Relaxed surfaces of CrAl3Zr24N32 (Pm-3m)

Miller indices refer to the conventional cell with roughly a = 9.0 Å. A slab's termination, or an adsorbate's site, needn't be the most stable one. Unless it was free, the lattice is the bulk crystal's, which may come from another functional.

A (100) slab (6 Al, 2 Cr, 64 N and 48 Zr atoms, net moment 5.6 μB), relaxed in r2SCAN with the first 60 atoms held:
120
Lattice="9.0092 0 0 0 9.0092 0 0 0 30.9313" pbc="T T F"
Cr 0 0 12.005
N 2.131 0 12.005
N 6.878 0 12.005
N 0 2.131 12.005
Zr 2.254 2.254 12.005
Zr 6.755 2.254 12.005
N 4.505 2.417 12.005
N 2.417 4.505 12.005
Al 4.505 4.505 12.005
N 6.592 4.505 12.005
N 4.505 6.592 12.005
Zr 2.254 6.755 12.005
Zr 6.755 6.755 12.005
N 0 6.878 12.005
N 0 0 14.136
N 4.505 4.505 14.099
Zr 2.254 0 14.258
Zr 6.755 0 14.258
Zr 0 2.254 14.258
N 2.25 2.25 14.255
Zr 4.505 2.255 14.259
N 6.759 2.25 14.255
Zr 2.255 4.505 14.259
Zr 6.754 4.505 14.259
Zr 0 6.755 14.258
N 2.25 6.759 14.255
Zr 4.505 6.754 14.259
N 6.759 6.759 14.255
N 4.505 0 14.422
N 0 4.505 14.422
N 2.417 0 16.509
Al 4.505 0 16.509
N 6.592 0 16.509
N 4.505 2.095 16.509
Zr 2.255 2.255 16.509
Zr 6.754 2.255 16.509
N 0 2.417 16.509
Al 0 4.505 16.509
N 2.095 4.505 16.509
N 6.914 4.505 16.509
N 0 6.592 16.509
Zr 2.255 6.754 16.509
Zr 6.754 6.754 16.509
N 4.505 6.914 16.509
N 4.505 0 18.596
N 0 4.505 18.596
Zr 2.254 0 18.76
Zr 6.755 0 18.76
Zr 0 2.254 18.76
N 2.25 2.25 18.764
Zr 4.505 2.255 18.759
N 6.759 2.25 18.764
Zr 2.255 4.505 18.759
Zr 6.754 4.505 18.759
Zr 0 6.755 18.76
N 2.25 6.759 18.764
Zr 4.505 6.754 18.759
N 6.759 6.759 18.764
N 0 0 18.882
N 4.505 4.505 18.919
Zr 2.253 2.253 7.484
Zr 6.757 2.253 7.484
Zr 2.253 6.757 7.484
Zr 6.757 6.757 7.484
N 2.477 0 7.571
N 6.533 0 7.571
N 4.505 2.032 7.572
N 0 2.477 7.571
N 2.032 4.505 7.572
N 6.977 4.505 7.572
N 0 6.533 7.571
N 4.505 6.977 7.572
Al 4.505 0 7.725
Al 0 4.505 7.725
Zr 2.248 0 9.748
N 4.505 0 9.714
Zr 6.761 0 9.748
Zr 0 2.248 9.748
N 2.251 2.251 9.652
Zr 4.505 2.259 9.746
N 6.758 2.251 9.652
N 0 4.505 9.714
Zr 2.259 4.505 9.746
Zr 6.75 4.505 9.746
Zr 0 6.761 9.748
N 2.251 6.758 9.652
Zr 4.505 6.75 9.746
N 6.758 6.758 9.652
N 0 0 9.897
N 4.505 4.505 9.937
Al 4.505 4.505 20.947
Cr 0 0 21.016
Zr 2.249 2.249 20.985
Zr 6.76 2.249 20.985
Zr 2.249 6.76 20.985
Zr 6.76 6.76 20.985
N 2.13 0 21.05
N 6.879 0 21.05
N 0 2.13 21.05
N 4.505 2.437 21.063
N 2.437 4.505 21.063
N 6.572 4.505 21.063
N 4.505 6.572 21.063
N 0 6.879 21.05
Zr 2.285 0 23.139
Zr 6.725 0 23.139
Zr 4.505 2.24 23.145
Zr 0 2.285 23.139
Zr 2.24 4.505 23.145
Zr 6.77 4.505 23.145
Zr 0 6.725 23.139
Zr 4.505 6.77 23.145
N 0 0 23.262
N 2.249 2.249 23.302
N 6.76 2.249 23.302
N 4.505 4.505 23.317
N 2.249 6.76 23.302
N 6.76 6.76 23.302
N 4.505 0 23.451
N 0 4.505 23.451

A (100) slab (6 Al, 2 Cr, 64 N and 48 Zr atoms, net moment 5.6 μB), relaxed in r2SCAN with the first 60 atoms held:
120
Lattice="9.0092 0 0 0 9.0092 0 0 0 30.9237" pbc="T T F"
N 2.417 0 12.005
Al 4.505 0 12.005
N 6.592 0 12.005
N 4.505 2.095 12.005
Zr 2.255 2.255 12.005
Zr 6.754 2.255 12.005
N 0 2.417 12.005
Al 0 4.505 12.005
N 2.095 4.505 12.005
N 6.914 4.505 12.005
N 0 6.592 12.005
Zr 2.255 6.754 12.005
Zr 6.754 6.754 12.005
N 4.505 6.914 12.005
N 4.505 0 14.092
N 0 4.505 14.092
Zr 2.254 0 14.255
Zr 6.755 0 14.255
Zr 0 2.254 14.255
N 2.25 2.25 14.259
Zr 4.505 2.255 14.254
N 6.759 2.25 14.259
Zr 2.255 4.505 14.254
Zr 6.754 4.505 14.254
Zr 0 6.755 14.255
N 2.25 6.759 14.259
Zr 4.505 6.754 14.254
N 6.759 6.759 14.259
N 0 0 14.378
N 4.505 4.505 14.414
Cr 0 0 16.509
N 2.131 0 16.509
N 6.878 0 16.509
N 0 2.131 16.509
Zr 2.254 2.254 16.509
Zr 6.755 2.254 16.509
N 4.505 2.417 16.509
N 2.417 4.505 16.509
Al 4.505 4.505 16.509
N 6.592 4.505 16.509
N 4.505 6.592 16.509
Zr 2.254 6.755 16.509
Zr 6.755 6.755 16.509
N 0 6.878 16.509
N 0 0 18.641
N 4.505 4.505 18.604
Zr 2.254 0 18.763
Zr 6.755 0 18.763
Zr 0 2.254 18.763
N 2.25 2.25 18.759
Zr 4.505 2.255 18.764
N 6.759 2.25 18.759
Zr 2.255 4.505 18.764
Zr 6.754 4.505 18.764
Zr 0 6.755 18.763
N 2.25 6.759 18.759
Zr 4.505 6.754 18.764
N 6.759 6.759 18.759
N 4.505 0 18.927
N 0 4.505 18.927
Zr 2.25 2.25 7.49
Zr 6.76 2.25 7.49
Zr 2.25 6.76 7.49
Zr 6.76 6.76 7.49
N 2.081 0 7.576
N 6.929 0 7.576
N 0 2.081 7.576
N 4.505 2.48 7.576
N 2.48 4.505 7.576
N 6.53 4.505 7.576
N 4.505 6.53 7.576
N 0 6.929 7.576
Cr 0 0 7.712
Al 4.505 4.505 7.723
N 0 0 9.691
Zr 2.277 0 9.748
Zr 6.732 0 9.748
N 2.249 2.249 9.652
N 6.761 2.249 9.652
Zr 0 2.277 9.748
Zr 4.505 2.258 9.748
Zr 2.258 4.505 9.748
N 4.505 4.505 9.724
Zr 6.751 4.505 9.748
Zr 0 6.732 9.748
N 2.249 6.761 9.652
Zr 4.505 6.751 9.748
N 6.761 6.761 9.652
N 4.505 0 9.946
N 0 4.505 9.946
Al 4.505 0 20.954
Zr 2.253 2.253 20.989
Zr 6.756 2.253 20.989
Al 0 4.505 20.954
Zr 2.253 6.756 20.989
Zr 6.756 6.756 20.989
N 2.431 0 21.062
N 6.578 0 21.062
N 4.505 2.077 21.062
N 0 2.431 21.062
N 2.077 4.505 21.062
N 6.932 4.505 21.062
N 0 6.578 21.062
N 4.505 6.932 21.062
Zr 2.233 0 23.147
Zr 6.776 0 23.147
Zr 0 2.233 23.147
Zr 4.505 2.273 23.147
Zr 2.273 4.505 23.147
Zr 6.736 4.505 23.147
Zr 4.505 6.736 23.147
Zr 0 6.776 23.147
N 4.505 0 23.303
N 2.252 2.252 23.306
N 6.757 2.252 23.306
N 0 4.505 23.303
N 2.252 6.757 23.306
N 6.757 6.757 23.306
N 0 0 23.449
N 4.505 4.505 23.451
